Relaxed structures from a DFT study of S at the coincidence interface of Ru(0001) with β-Si3N4(0001)

They can include metastable forms and reference structures, such as a clean host or a free molecule. Learned potentials proposed many of the starting structures, and made any amorphous part.

A slab (N96Ru150SSi72), relaxed in r2SCAN with the first 67 atoms held:
319
Lattice="13.5215 0 0 -6.7608 11.71 0 0 0 35.77" pbc="T T F"
N 11.282 1.07 15.294
N 2.063 1.39 15.295
N 6.953 1.432 15.294
N 4.525 4.998 15.295
N 0.169 5.326 15.295
N 8.827 5.316 15.28
N -2.257 8.893 15.28
N 2.044 9.211 15.294
N 6.948 9.215 15.28
Si 5.221 1.648 15.429
Si -1.186 2.462 15.429
Si 9.543 3.704 15.356
Si -1.563 5.524 15.421
Si 5.563 6.399 15.421
Si 2.723 7.604 15.429
Si 5.194 9.401 15.356
Si -1.219 10.318 15.356
Si -4.003 11.5 15.421
N 4.496 0.027 15.486
N -2.228 3.9 15.486
N 4.488 7.787 15.486
N 9.013 0.001 16.692
Si 10.805 0.17 16.692
Si 7.971 1.469 16.692
N 8.974 2.833 16.679
N 2.252 3.904 16.69
Si 8.375 6.158 16.708
N -4.508 7.808 16.66
Si -2.761 8.08 16.708
Si 7.904 9.185 16.708
Si 1.502 10.075 16.692
N -0.181 10.261 16.679
N 4.724 10.329 16.679
Si 1.597 2.174 16.758
N -0.166 2.264 16.848
N 4.882 2.631 16.848
Si 4.079 4.202 16.758
Si 1.082 5.337 16.758
N 2.041 6.818 16.848
N -2.109 6.414 16.856
N 6.606 6.427 16.856
N -4.501 10.583 16.856
Ru -3.128 5.488 18.645
Ru 6.313 7.772 18.645
Ru -3.189 10.163 18.645
Ru 2.24 0.791 18.666
Ru -0.457 0.888 18.69
Ru 6.22 3.066 18.69
Ru 9.002 3.11 18.708
Ru 4.955 5.45 18.666
Ru 7.588 5.405 18.734
Ru -0.438 5.472 18.666
Ru -1.716 7.775 18.734
Ru 0.995 7.76 18.69
Ru -0.434 10.147 18.708
Ru -5.877 10.243 18.734
Ru 4.95 10.166 18.708
Ru 4.944 0.763 18.763
Ru 3.578 3.05 18.85
Ru -1.814 3.144 18.763
Ru 0.849 3.183 18.85
Ru 2.329 5.48 18.85
Ru -4.508 7.808 18.815
Ru 3.627 7.806 18.763
Ru 7.614 0.785 18.866
Ru 10.392 0.82 18.866
Ru 2.272 10.108 18.866
S -1.195 8.72 5.384
N 4.519 0.026 6.503
N -2.25 3.903 6.498
N 4.52 7.793 6.497
N 11.258 1.065 6.7
N 2.055 1.413 6.72
N 6.976 1.399 6.704
N 4.489 4.952 6.703
N 0.228 5.278 6.708
N 8.815 5.334 6.699
N 6.98 9.213 6.698
N 2.113 9.252 6.709
N -2.399 8.96 6.754
Si -1.286 10.27 6.763
Si 5.391 1.462 6.942
Si 12.088 2.412 6.944
Si 9.574 3.943 6.934
Si -1.355 5.346 6.929
Si 5.318 6.302 6.941
Si 2.825 7.839 6.943
Si 5.396 9.249 6.935
Si 2.84 0.034 6.956
Si 10.768 0.185 8.049
Si 1.552 10.099 8.05
N 9.021 0 8.083
Si 7.982 1.417 8.052
Si 1.544 2.285 8.06
N 9.062 2.848 8.141
N 2.258 3.893 8.093
Si 4.004 4.084 8.061
Si 1.229 5.314 8.059
Si 8.282 6.182 8.053
N -2.047 6.357 8.131
N 8.988 7.789 8.092
Si -2.805 7.964 8.1
Si 7.975 9.232 8.053
N 4.71 10.248 8.141
N -0.227 10.293 8.121
N 4.708 2.447 8.159
N -0.234 2.515 8.157
N 6.516 6.407 8.153
N 2.3 6.748 8.152
N -4.444 10.64 8.159
N 4.51 0.002 9.549
N -2.251 3.91 9.546
N 11.296 1.004 9.57
N 1.981 1.421 9.582
N 7.008 1.471 9.57
Si 5.251 1.621 9.623
Si -1.217 2.45 9.622
Si 9.494 3.733 9.607
N 4.53 4.906 9.579
N 8.738 5.325 9.567
N 0.25 5.378 9.574
Si -1.503 5.527 9.616
Si 5.535 6.352 9.623
Si 2.732 7.637 9.621
N 4.508 7.807 9.552
N -2.242 8.812 9.555
N 1.985 9.231 9.57
N 7.007 9.284 9.568
Si 5.249 9.43 9.608
Si -1.217 10.258 9.569
Si -4.022 11.538 9.624
Si 10.768 0.185 11.005
Si 7.977 1.426 11.006
Si 1.535 2.29 11.015
N 4.738 2.473 11.05
N 9.016 2.864 11.028
N 2.253 3.902 11.027
Si 4.008 4.086 11.015
Si 1.219 5.331 11.014
Si 8.292 6.196 11.001
N -2.02 6.38 11.039
N 6.531 6.371 11.047
N 2.252 6.769 11.049
N -4.508 7.806 11.008
Si -2.756 7.992 11.003
Si 7.979 9.236 11.003
Si 1.53 10.095 11.002
N -0.235 10.269 11.01
N 4.736 10.279 11.028
N 2.252 11.708 11.02
N -0.228 2.47 11.05
N -4.506 10.671 11.051
N 8.771 5.326 12.441
N -2.238 8.839 12.439
N 2.003 9.224 12.449
N 6.986 9.257 12.442
N 4.504 0.004 12.496
N 11.288 1.031 12.45
N 2.009 1.42 12.461
N 6.984 1.456 12.45
Si 5.224 1.619 12.5
Si -1.212 2.475 12.5
Si 9.513 3.719 12.467
N -2.251 3.908 12.494
N 4.524 4.935 12.459
N 0.224 5.358 12.457
Si -1.534 5.521 12.494
Si 5.545 6.377 12.497
Si 2.746 7.62 12.5
N 4.506 7.804 12.497
Si 5.223 9.419 12.468
Si -1.216 10.285 12.457
Si -4.011 11.526 12.498
N 9.013 0 13.917
Si 10.775 0.182 13.882
Si 7.976 1.436 13.882
Si 1.537 2.287 13.895
N -0.219 2.465 13.943
N 4.736 2.484 13.943
N 9.02 2.867 13.894
N 2.252 3.905 13.923
Si 4.011 4.094 13.895
Si 1.209 5.333 13.895
Si 8.296 6.196 13.873
N -2.03 6.381 13.937
N 6.539 6.376 13.94
N 2.241 6.765 13.943
N -4.508 7.808 13.895
Si -2.753 7.994 13.873
Si 7.976 9.235 13.874
Si 1.526 10.093 13.881
N -0.234 10.283 13.889
N 4.732 10.273 13.894
N -4.51 10.666 13.941
Ru 0.914 1.539 20.808
Ru 3.59 1.502 20.829
Ru 6.286 1.566 20.815
Ru 11.733 1.576 20.816
Ru -0.495 3.942 20.829
Ru 4.968 3.925 20.808
Ru 7.648 3.887 20.795
Ru 10.34 3.92 20.769
Ru 0.873 6.242 20.806
Ru 9.008 6.203 20.791
Ru 3.66 6.261 20.828
Ru -3.118 8.603 20.791
Ru -0.434 8.584 20.795
Ru 2.259 8.563 20.817
Ru 4.985 8.6 20.769
Ru 7.627 8.61 20.791
Ru -1.807 10.896 20.767
Ru 6.304 10.945 20.794
Ru 8.99 1.581 20.888
Ru 2.252 3.902 20.854
Ru -1.829 6.235 20.871
Ru 6.312 6.271 20.871
Ru -4.49 10.912 20.87
Ru 0.894 10.898 20.888
Ru 3.634 10.937 20.889
Ru 2.248 0.774 22.945
Ru 0.883 3.119 22.949
Ru 3.617 3.112 22.948
Ru -0.457 5.472 22.944
Ru 2.256 5.483 22.948
Ru 4.963 5.466 22.944
Ru 7.664 5.462 22.939
Ru 10.348 5.461 22.947
Ru -1.802 7.812 22.94
Ru 6.311 7.825 22.947
Ru -3.144 10.141 22.947
Ru 7.656 10.15 22.94
Ru 4.961 0.765 22.965
Ru 7.645 0.777 22.958
Ru 10.368 0.797 22.958
Ru 13.065 0.785 22.954
Ru 6.306 3.119 22.953
Ru 9.012 3.145 22.954
Ru 11.701 3.129 22.964
Ru -4.509 7.808 22.959
Ru 0.906 7.81 22.953
Ru 3.616 7.82 22.965
Ru -0.471 10.139 22.954
Ru 2.265 10.141 22.957
Ru 4.976 10.141 22.955
Ru 0.903 1.563 25.111
Ru 3.601 1.561 25.109
Ru 6.306 1.564 25.114
Ru 9.011 1.562 25.114
Ru 11.721 1.561 25.115
Ru -0.451 3.905 25.109
Ru 2.252 3.903 25.088
Ru 4.953 3.905 25.111
Ru 7.658 3.905 25.107
Ru 10.361 3.907 25.112
Ru -1.807 6.245 25.115
Ru 0.898 6.241 25.111
Ru 3.605 6.242 25.11
Ru 6.31 6.247 25.114
Ru 9.01 6.244 25.103
Ru -3.155 8.585 25.102
Ru -0.453 8.584 25.107
Ru 2.25 8.581 25.114
Ru 4.96 8.589 25.113
Ru 7.661 8.589 25.102
Ru -4.507 10.925 25.116
Ru -1.806 10.924 25.113
Ru 0.901 10.926 25.115
Ru 3.604 10.929 25.116
Ru 6.311 10.929 25.109
Ru -0.45 0.779 27.248
Ru 2.252 0.779 27.237
Ru 4.955 0.777 27.25
Ru 7.661 0.779 27.24
Ru 10.364 0.779 27.241
Ru 0.899 3.121 27.241
Ru 3.603 3.12 27.241
Ru 6.307 3.122 27.248
Ru 9.011 3.123 27.241
Ru -0.453 5.462 27.237
Ru 2.252 5.463 27.24
Ru 4.956 5.463 27.236
Ru 7.662 5.464 27.239
Ru 10.362 5.465 27.242
Ru -1.807 7.805 27.24
Ru 0.898 7.803 27.249
Ru 6.311 7.806 27.242
Ru -3.157 10.143 27.242
Ru -0.452 10.144 27.241
Ru 2.252 10.146 27.242
Ru 4.958 10.148 27.241
Ru 7.661 10.144 27.24
Ru 11.716 3.122 27.251
Ru 3.606 7.804 27.251
Ru 9.012 7.805 27.253
Ru 0.899 1.563 29.289
Ru 3.604 1.558 29.288
Ru 6.309 1.561 29.288
Ru 9.012 1.559 29.288
Ru 11.718 1.558 29.288
Ru -0.453 3.901 29.288
Ru 2.253 3.901 29.281
Ru 4.953 3.899 29.288
Ru 7.661 3.902 29.287
Ru 10.363 3.903 29.288
Ru -1.804 6.243 29.293
Ru 0.903 6.242 29.288
Ru 3.604 6.244 29.288
Ru 6.307 6.243 29.293
Ru 9.012 6.243 29.29
Ru -3.157 8.585 29.29
Ru -0.454 8.586 29.288
Ru 2.25 8.582 29.288
Ru 4.959 8.586 29.288
Ru 7.66 8.585 29.29
Ru -4.509 10.929 29.294
Ru -1.806 10.925 29.288
Ru 0.901 10.928 29.288
Ru 3.603 10.928 29.289
Ru 6.31 10.925 29.287

A slab (N96Ru149SSi72), relaxed in r2SCAN with the first 67 atoms held:
318
Lattice="13.5215 0 0 -6.7608 11.71 0 0 0 35.77" pbc="T T F"
N 11.282 1.07 15.294
N 2.063 1.39 15.295
N 6.953 1.432 15.294
N 4.525 4.998 15.295
N 0.169 5.326 15.295
N 8.827 5.316 15.28
N -2.257 8.893 15.28
N 2.044 9.211 15.294
N 6.948 9.215 15.28
Si 5.221 1.648 15.429
Si -1.186 2.462 15.429
Si 9.543 3.704 15.356
Si -1.563 5.524 15.421
Si 5.563 6.399 15.421
Si 2.723 7.604 15.429
Si 5.194 9.401 15.356
Si -1.219 10.318 15.356
Si -4.003 11.5 15.421
N 4.496 0.027 15.486
N -2.228 3.9 15.486
N 4.488 7.787 15.486
N 9.013 0.001 16.692
Si 10.805 0.17 16.692
Si 7.971 1.469 16.692
N 8.974 2.833 16.679
N 2.252 3.904 16.69
Si 8.375 6.158 16.708
N -4.508 7.808 16.66
Si -2.761 8.08 16.708
Si 7.904 9.185 16.708
Si 1.502 10.075 16.692
N -0.181 10.261 16.679
N 4.724 10.329 16.679
Si 1.597 2.174 16.758
N -0.166 2.264 16.848
N 4.882 2.631 16.848
Si 4.079 4.202 16.758
Si 1.082 5.337 16.758
N 2.041 6.818 16.848
N -2.109 6.414 16.856
N 6.606 6.427 16.856
N -4.501 10.583 16.856
Ru -3.128 5.488 18.645
Ru 6.313 7.772 18.645
Ru -3.189 10.163 18.645
Ru 2.24 0.791 18.666
Ru -0.457 0.888 18.69
Ru 6.22 3.066 18.69
Ru 9.002 3.11 18.708
Ru 4.955 5.45 18.666
Ru 7.588 5.405 18.734
Ru -0.438 5.472 18.666
Ru -1.716 7.775 18.734
Ru 0.995 7.76 18.69
Ru -0.434 10.147 18.708
Ru -5.877 10.243 18.734
Ru 4.95 10.166 18.708
Ru 4.944 0.763 18.763
Ru 3.578 3.05 18.85
Ru -1.814 3.144 18.763
Ru 0.849 3.183 18.85
Ru 2.329 5.48 18.85
Ru -4.508 7.808 18.815
Ru 3.627 7.806 18.763
Ru 7.614 0.785 18.866
Ru 10.392 0.82 18.866
Ru 2.272 10.108 18.866
N 4.504 0.002 6.498
N -2.253 3.906 6.498
N 4.506 7.806 6.498
N 11.256 1.063 6.698
N 2.05 1.436 6.705
N 6.972 1.413 6.699
N 4.492 4.963 6.705
N 0.216 5.315 6.705
N 8.81 5.338 6.693
N -2.267 8.867 6.693
N 2.051 9.238 6.698
N 6.976 9.219 6.693
Si 2.809 0.046 6.944
Si 5.39 1.45 6.944
Si 12.079 2.415 6.944
Si 9.57 3.949 6.932
Si -1.367 5.352 6.944
Si 5.316 6.315 6.944
Si 2.81 7.849 6.944
Si 5.393 9.256 6.932
Si -1.444 10.22 6.932
Si 10.762 0.187 8.048
Si 7.978 1.423 8.048
Si 8.298 6.202 8.044
Si -2.76 7.992 8.044
Si 7.98 9.23 8.044
Si 1.539 10.103 8.048
N 9.013 0.001 8.076
Si 1.538 2.298 8.056
N 9.059 2.851 8.139
N 2.253 3.905 8.085
Si 4.001 4.089 8.056
Si 1.219 5.326 8.056
N -2.063 6.343 8.15
N 6.522 6.423 8.15
N -4.508 7.808 8.069
N 4.697 10.246 8.139
N -0.239 10.326 8.139
N -4.462 10.658 8.15
N 4.696 2.439 8.153
N -0.238 2.521 8.153
N 2.3 6.753 8.153
N 4.505 0.001 9.552
N 11.294 1.003 9.567
N 1.979 1.429 9.575
N 7.005 1.476 9.568
Si 5.248 1.623 9.622
Si -1.221 2.451 9.622
Si 9.491 3.737 9.605
N -2.255 3.905 9.552
N 4.533 4.905 9.575
N 8.739 5.333 9.561
N 0.246 5.38 9.575
Si -1.512 5.526 9.62
Si 5.539 6.354 9.62
Si 2.731 7.639 9.622
N 4.507 7.807 9.552
N -2.228 8.808 9.561
N 1.98 9.235 9.567
N 7.007 9.283 9.561
Si 5.249 9.43 9.605
Si -1.222 10.257 9.605
Si -4.03 11.544 9.62
N 9.013 0.001 11.018
Si 10.769 0.186 11.004
Si 7.976 1.429 11.004
Si 1.534 2.293 11.013
N -0.229 2.47 11.049
N 4.736 2.473 11.049
N 9.012 2.868 11.026
N 2.252 3.905 11.024
Si 4.007 4.088 11.013
Si 1.216 5.333 11.013
Si 8.294 6.198 10.997
N -2.024 6.376 11.045
N 6.531 6.372 11.045
N 2.251 6.771 11.049
N -4.508 7.808 11.004
Si -2.754 7.99 10.997
Si 7.979 9.236 10.997
Si 1.534 10.099 11.004
N -0.229 10.277 11.026
N 4.736 10.279 11.026
N -4.511 10.675 11.045
N 11.289 1.031 12.449
N 6.984 1.457 12.449
N 8.771 5.327 12.439
N -2.239 8.838 12.439
N 2.007 9.226 12.449
N 6.986 9.258 12.439
N 4.503 0.003 12.496
N 2.009 1.422 12.457
Si 5.223 1.619 12.5
Si -1.212 2.475 12.5
Si 9.512 3.72 12.466
N -2.251 3.906 12.496
N 4.524 4.935 12.457
N 0.224 5.357 12.457
Si -1.535 5.52 12.496
Si 5.546 6.377 12.496
Si 2.747 7.62 12.5
N 4.506 7.804 12.496
Si 5.224 9.419 12.466
Si -1.218 10.284 12.466
Si -4.014 11.527 12.496
N 9.013 0.001 13.916
Si 10.776 0.182 13.881
Si 7.975 1.437 13.882
Si 1.538 2.287 13.894
N -0.219 2.464 13.943
N 4.736 2.485 13.943
N 9.019 2.868 13.893
N 2.252 3.905 13.923
Si 4.011 4.094 13.894
Si 1.209 5.333 13.894
Si 8.296 6.196 13.872
N -2.031 6.381 13.939
N 6.539 6.376 13.939
N 2.241 6.765 13.943
N -4.508 7.808 13.895
Si -2.753 7.993 13.872
Si 7.975 9.235 13.872
Si 1.528 10.094 13.882
N -0.233 10.283 13.893
N 4.732 10.273 13.893
N -4.511 10.667 13.939
Ru 0.913 1.538 20.808
Ru 3.591 1.501 20.83
Ru 6.286 1.567 20.814
Ru 11.733 1.577 20.816
Ru -0.498 3.943 20.827
Ru 4.969 3.926 20.806
Ru 7.647 3.888 20.795
Ru 10.341 3.92 20.769
Ru 0.872 6.245 20.806
Ru 9.008 6.204 20.789
Ru 3.661 6.264 20.829
Ru -3.118 8.604 20.789
Ru -0.433 8.584 20.794
Ru 2.259 8.564 20.815
Ru 4.984 8.6 20.769
Ru 7.627 8.611 20.789
Ru -1.807 10.899 20.767
Ru 6.304 10.948 20.793
Ru 8.99 1.581 20.889
Ru 2.252 3.902 20.86
Ru -1.827 6.235 20.875
Ru 6.31 6.271 20.874
Ru -4.49 10.915 20.874
Ru 0.894 10.9 20.887
Ru 3.633 10.938 20.889
Ru 0.883 3.121 22.949
Ru 3.617 3.113 22.948
Ru 2.255 5.484 22.944
Ru 4.965 5.469 22.95
Ru 7.664 5.463 22.941
Ru 10.348 5.462 22.948
Ru -1.804 7.814 22.94
Ru 6.312 7.827 22.947
Ru -3.146 10.142 22.948
Ru 7.657 10.15 22.942
Ru -0.455 0.786 22.956
Ru 2.247 0.774 22.954
Ru 4.96 0.766 22.965
Ru 7.642 0.78 22.959
Ru 10.371 0.799 22.959
Ru 6.306 3.122 22.954
Ru 9.011 3.148 22.956
Ru 11.7 3.132 22.965
Ru -0.458 5.474 22.951
Ru -4.51 7.809 22.961
Ru 0.904 7.814 22.952
Ru 3.618 7.824 22.964
Ru -0.472 10.139 22.954
Ru 2.265 10.144 22.956
Ru 4.977 10.143 22.955
Ru 0.901 1.565 25.106
Ru 3.602 1.562 25.104
Ru 6.304 1.567 25.116
Ru 9.011 1.563 25.11
Ru 11.722 1.565 25.117
Ru -0.451 3.907 25.108
Ru 2.252 3.906 25.106
Ru 4.953 3.906 25.108
Ru 7.656 3.904 25.109
Ru 10.362 3.907 25.113
Ru -1.802 6.243 25.116
Ru 0.895 6.245 25.099
Ru 3.61 6.246 25.098
Ru 6.303 6.245 25.116
Ru 9.009 6.248 25.103
Ru -3.159 8.585 25.103
Ru -0.453 8.586 25.102
Ru 2.25 8.584 25.111
Ru 4.961 8.591 25.109
Ru 7.664 8.588 25.103
Ru -4.508 10.932 25.121
Ru -1.807 10.925 25.109
Ru 0.898 10.93 25.111
Ru 3.607 10.932 25.112
Ru 6.312 10.931 25.106
Ru 2.252 0.777 27.241
Ru 7.662 0.781 27.238
Ru 10.362 0.78 27.238
Ru 0.905 3.135 27.238
Ru 3.599 3.127 27.239
Ru 9.01 3.121 27.238
Ru -0.45 5.467 27.244
Ru 2.249 5.479 27.196
Ru 4.95 5.469 27.244
Ru 7.661 5.465 27.238
Ru 10.36 5.466 27.239
Ru -1.809 7.805 27.236
Ru 0.897 7.807 27.244
Ru 3.607 7.81 27.246
Ru 6.311 7.805 27.238
Ru -3.156 10.141 27.241
Ru -0.453 10.14 27.236
Ru 4.961 10.145 27.238
Ru 7.66 10.143 27.239
Ru 2.252 10.161 27.231
Ru -0.445 0.776 27.254
Ru 4.951 0.771 27.255
Ru -1.801 3.128 27.254
Ru 6.299 3.128 27.253
Ru 9.011 7.803 27.262
Ru 0.846 1.497 29.319
Ru 3.661 1.474 29.32
Ru 11.716 1.549 29.285
Ru 6.311 1.55 29.285
Ru 9.011 1.56 29.289
S 2.301 3.483 29.308
Ru -0.547 3.91 29.311
Ru 5.039 3.908 29.313
Ru 7.612 3.902 29.286
Ru 10.411 3.904 29.286
Ru 6.316 6.246 29.306
Ru 9.011 6.241 29.29
Ru -1.818 6.251 29.305
Ru 0.896 6.305 29.288
Ru 3.605 6.308 29.288
Ru -0.43 8.532 29.284
Ru 4.933 8.533 29.285
Ru -3.157 8.583 29.289
Ru 2.251 8.62 29.278
Ru 7.659 8.582 29.288
Ru -4.51 10.921 29.305
Ru -1.815 10.927 29.288
Ru 0.904 10.928 29.286
Ru 3.6 10.927 29.287
Ru 6.326 10.939 29.287

A slab (N96Ru150SSi72), relaxed in r2SCAN with the first 67 atoms held:
319
Lattice="13.5215 0 0 -6.7608 11.71 0 0 0 35.77" pbc="T T F"
N 11.282 1.07 15.294
N 2.063 1.39 15.295
N 6.953 1.432 15.294
N 4.525 4.998 15.295
N 0.169 5.326 15.295
N 8.827 5.316 15.28
N -2.257 8.893 15.28
N 2.044 9.211 15.294
N 6.948 9.215 15.28
Si 5.221 1.648 15.429
Si -1.186 2.462 15.429
Si 9.543 3.704 15.356
Si -1.563 5.524 15.421
Si 5.563 6.399 15.421
Si 2.723 7.604 15.429
Si 5.194 9.401 15.356
Si -1.219 10.318 15.356
Si -4.003 11.5 15.421
N 4.496 0.027 15.486
N -2.228 3.9 15.486
N 4.488 7.787 15.486
N 9.013 0.001 16.692
Si 10.805 0.17 16.692
Si 7.971 1.469 16.692
N 8.974 2.833 16.679
N 2.252 3.904 16.69
Si 8.375 6.158 16.708
N -4.508 7.808 16.66
Si -2.761 8.08 16.708
Si 7.904 9.185 16.708
Si 1.502 10.075 16.692
N -0.181 10.261 16.679
N 4.724 10.329 16.679
Si 1.597 2.174 16.758
N -0.166 2.264 16.848
N 4.882 2.631 16.848
Si 4.079 4.202 16.758
Si 1.082 5.337 16.758
N 2.041 6.818 16.848
N -2.109 6.414 16.856
N 6.606 6.427 16.856
N -4.501 10.583 16.856
Ru -3.128 5.488 18.645
Ru 6.313 7.772 18.645
Ru -3.189 10.163 18.645
Ru 2.24 0.791 18.666
Ru -0.457 0.888 18.69
Ru 6.22 3.066 18.69
Ru 9.002 3.11 18.708
Ru 4.955 5.45 18.666
Ru 7.588 5.405 18.734
Ru -0.438 5.472 18.666
Ru -1.716 7.775 18.734
Ru 0.995 7.76 18.69
Ru -0.434 10.147 18.708
Ru -5.877 10.243 18.734
Ru 4.95 10.166 18.708
Ru 4.944 0.763 18.763
Ru 3.578 3.05 18.85
Ru -1.814 3.144 18.763
Ru 0.849 3.183 18.85
Ru 2.329 5.48 18.85
Ru -4.508 7.808 18.815
Ru 3.627 7.806 18.763
Ru 7.614 0.785 18.866
Ru 10.392 0.82 18.866
Ru 2.272 10.108 18.866
S 0.315 11.527 5.545
N -2.238 3.911 6.495
N 4.542 7.791 6.498
N -2.363 11.707 6.549
N 11.266 1.076 6.701
N 6.857 1.185 6.694
N 1.999 1.43 6.71
N 4.52 4.966 6.709
N 0.234 5.3 6.702
N 8.825 5.336 6.687
N -2.094 8.921 6.685
N 2.117 9.209 6.747
N 6.994 9.218 6.69
Si -1.182 10.282 6.729
Si 12.098 2.425 6.944
Si 9.588 3.95 6.922
Si -1.35 5.37 6.933
Si 5.358 6.313 6.942
Si 5.412 9.251 6.931
Si 2.743 0.029 6.964
Si 5.204 1.417 6.952
Si 2.852 7.81 6.964
Si 10.796 0.182 8.046
Si 8.34 6.225 8.035
N -4.46 7.826 8.032
Si -2.69 8.062 7.985
Si 7.993 9.22 8.049
Si 8.007 1.357 8.095
Si 1.533 2.298 8.066
N 9.006 2.838 8.102
N 2.266 3.898 8.089
Si 4.005 4.12 8.067
Si 1.225 5.317 8.062
N -2.048 6.36 8.132
Si 1.542 10.077 8.07
N 4.725 10.248 8.138
N 2.283 11.695 8.07
N -0.237 2.532 8.167
N 4.756 2.482 8.166
N 6.555 6.428 8.153
N 2.323 6.725 8.172
N -0.199 10.341 8.194
N -4.491 10.656 8.18
N 11.249 3.903 9.531
N 4.518 7.805 9.549
N 4.511 0.014 9.562
N 11.297 1.004 9.568
N 1.989 1.433 9.581
N 7.01 1.468 9.556
Si 5.25 1.615 9.639
Si -1.225 2.458 9.625
Si 9.475 3.737 9.592
N 4.543 4.916 9.581
N 8.749 5.338 9.553
N 0.244 5.372 9.575
Si -1.518 5.536 9.602
Si 5.559 6.361 9.619
Si 2.743 7.633 9.632
N -2.221 8.821 9.553
N 2 9.226 9.589
N 7.012 9.26 9.565
Si 5.26 9.426 9.607
Si -1.208 10.257 9.585
Si -4.023 11.541 9.631
Si 10.773 0.181 11.004
Si 7.981 1.423 11.01
Si 1.536 2.296 11.015
N -0.229 2.475 11.049
N 9.004 2.869 11.016
N 2.257 3.907 11.024
Si 4.011 4.096 11.016
Si 1.215 5.333 11.013
Si 8.303 6.2 10.995
N -2.022 6.376 11.036
N 6.54 6.371 11.049
N -4.502 7.807 10.996
Si -2.747 7.996 10.979
Si 7.984 9.232 10.999
Si 1.526 10.091 11.011
N -0.231 10.281 11.034
N 4.745 10.28 11.025
N 2.254 11.708 11.014
N 4.748 2.482 11.052
N 2.256 6.766 11.056
N -4.51 10.675 11.053
N 11.288 1.031 12.448
N 6.984 1.457 12.446
N 8.774 5.327 12.437
N -2.239 8.837 12.434
N 6.989 9.255 12.44
N 4.502 0.005 12.502
N 2.01 1.424 12.46
Si 5.222 1.618 12.505
Si -1.212 2.476 12.5
Si 9.513 3.721 12.462
N -2.252 3.906 12.488
N 4.528 4.938 12.46
N 0.224 5.357 12.457
Si -1.536 5.523 12.489
Si 5.55 6.379 12.497
Si 2.748 7.62 12.504
N 4.509 7.804 12.495
N 2.008 9.224 12.456
Si 5.228 9.419 12.467
Si -1.218 10.282 12.464
Si -4.013 11.527 12.5
N 9.013 0.001 13.915
Si 10.776 0.181 13.882
Si 7.976 1.437 13.882
Si 1.537 2.288 13.896
N -0.22 2.465 13.943
N 4.737 2.486 13.944
N 9.019 2.868 13.889
N 2.252 3.906 13.922
Si 4.011 4.096 13.895
Si 1.208 5.333 13.894
Si 8.298 6.196 13.871
N -2.03 6.38 13.936
N 6.541 6.375 13.94
N 2.242 6.764 13.945
N -4.507 7.807 13.893
Si -2.752 7.993 13.867
Si 7.977 9.234 13.873
Si 1.525 10.094 13.884
N -0.234 10.284 13.896
N 4.734 10.274 13.893
N -4.512 10.667 13.942
Ru 0.914 1.538 20.808
Ru 3.59 1.502 20.829
Ru 6.286 1.565 20.815
Ru 11.733 1.576 20.816
Ru -0.495 3.942 20.829
Ru 4.968 3.925 20.808
Ru 7.649 3.887 20.795
Ru 10.34 3.92 20.769
Ru 0.873 6.242 20.806
Ru 9.008 6.202 20.791
Ru 3.66 6.261 20.828
Ru -3.118 8.603 20.791
Ru -0.434 8.584 20.795
Ru 2.259 8.562 20.817
Ru 4.985 8.6 20.769
Ru 7.627 8.61 20.791
Ru -1.807 10.896 20.767
Ru 6.304 10.945 20.794
Ru 8.99 1.58 20.888
Ru 2.252 3.902 20.854
Ru -1.828 6.235 20.871
Ru 6.312 6.271 20.871
Ru -4.489 10.912 20.87
Ru 0.894 10.898 20.888
Ru 3.634 10.937 20.889
Ru 2.248 0.774 22.945
Ru 0.883 3.118 22.949
Ru 3.617 3.111 22.948
Ru -0.456 5.472 22.944
Ru 2.256 5.483 22.948
Ru 4.964 5.465 22.944
Ru 7.664 5.461 22.939
Ru 10.348 5.46 22.947
Ru -1.802 7.811 22.94
Ru 6.311 7.824 22.947
Ru -3.144 10.14 22.947
Ru 7.656 10.149 22.94
Ru 4.962 0.764 22.965
Ru 7.645 0.777 22.958
Ru 10.369 0.796 22.958
Ru 13.065 0.784 22.954
Ru 6.306 3.118 22.953
Ru 9.012 3.145 22.954
Ru 11.701 3.128 22.964
Ru 0.906 7.809 22.953
Ru 3.616 7.819 22.965
Ru 9.013 7.807 22.959
Ru -0.471 10.138 22.954
Ru 2.265 10.14 22.958
Ru 4.976 10.14 22.955
Ru 0.903 1.562 25.111
Ru 3.601 1.56 25.109
Ru 6.306 1.563 25.115
Ru 9.011 1.561 25.114
Ru 11.721 1.56 25.116
Ru -0.451 3.904 25.109
Ru 2.252 3.902 25.088
Ru 4.954 3.903 25.111
Ru 7.658 3.904 25.107
Ru 10.361 3.906 25.112
Ru -1.807 6.244 25.115
Ru 0.899 6.24 25.111
Ru 3.606 6.241 25.11
Ru 6.31 6.246 25.114
Ru 9.01 6.243 25.103
Ru -3.155 8.584 25.102
Ru -0.453 8.583 25.107
Ru 2.25 8.58 25.114
Ru 4.961 8.587 25.113
Ru 7.661 8.588 25.102
Ru -4.507 10.924 25.116
Ru -1.806 10.922 25.113
Ru 0.901 10.925 25.115
Ru 3.605 10.928 25.116
Ru 6.311 10.928 25.109
Ru -0.449 0.778 27.248
Ru 2.252 0.778 27.237
Ru 4.955 0.776 27.25
Ru 7.661 0.778 27.24
Ru 10.365 0.777 27.241
Ru 0.9 3.12 27.241
Ru 3.604 3.119 27.241
Ru 6.307 3.121 27.248
Ru 9.011 3.121 27.241
Ru -0.453 5.461 27.237
Ru 2.252 5.462 27.24
Ru 4.956 5.462 27.236
Ru 7.662 5.463 27.239
Ru 10.362 5.464 27.242
Ru -1.807 7.804 27.24
Ru 0.898 7.801 27.249
Ru 6.311 7.805 27.242
Ru -3.157 10.142 27.242
Ru -0.452 10.143 27.241
Ru 2.252 10.145 27.242
Ru 4.958 10.147 27.241
Ru 7.661 10.143 27.24
Ru 11.716 3.121 27.251
Ru 3.606 7.803 27.251
Ru 9.013 7.803 27.253
Ru 0.899 1.562 29.289
Ru 3.604 1.556 29.288
Ru 6.309 1.56 29.288
Ru 9.012 1.558 29.288
Ru 11.718 1.556 29.288
Ru -0.453 3.899 29.288
Ru 2.253 3.9 29.281
Ru 4.953 3.898 29.288
Ru 7.662 3.9 29.287
Ru 10.363 3.902 29.288
Ru -1.804 6.242 29.293
Ru 0.903 6.241 29.288
Ru 3.604 6.242 29.288
Ru 6.307 6.241 29.293
Ru 9.012 6.242 29.29
Ru -3.156 8.584 29.29
Ru -0.454 8.584 29.288
Ru 2.25 8.581 29.288
Ru 4.959 8.585 29.288
Ru 7.66 8.583 29.29
Ru -4.509 10.928 29.294
Ru -1.806 10.923 29.288
Ru 0.901 10.926 29.288
Ru 3.603 10.927 29.289
Ru 6.31 10.924 29.287
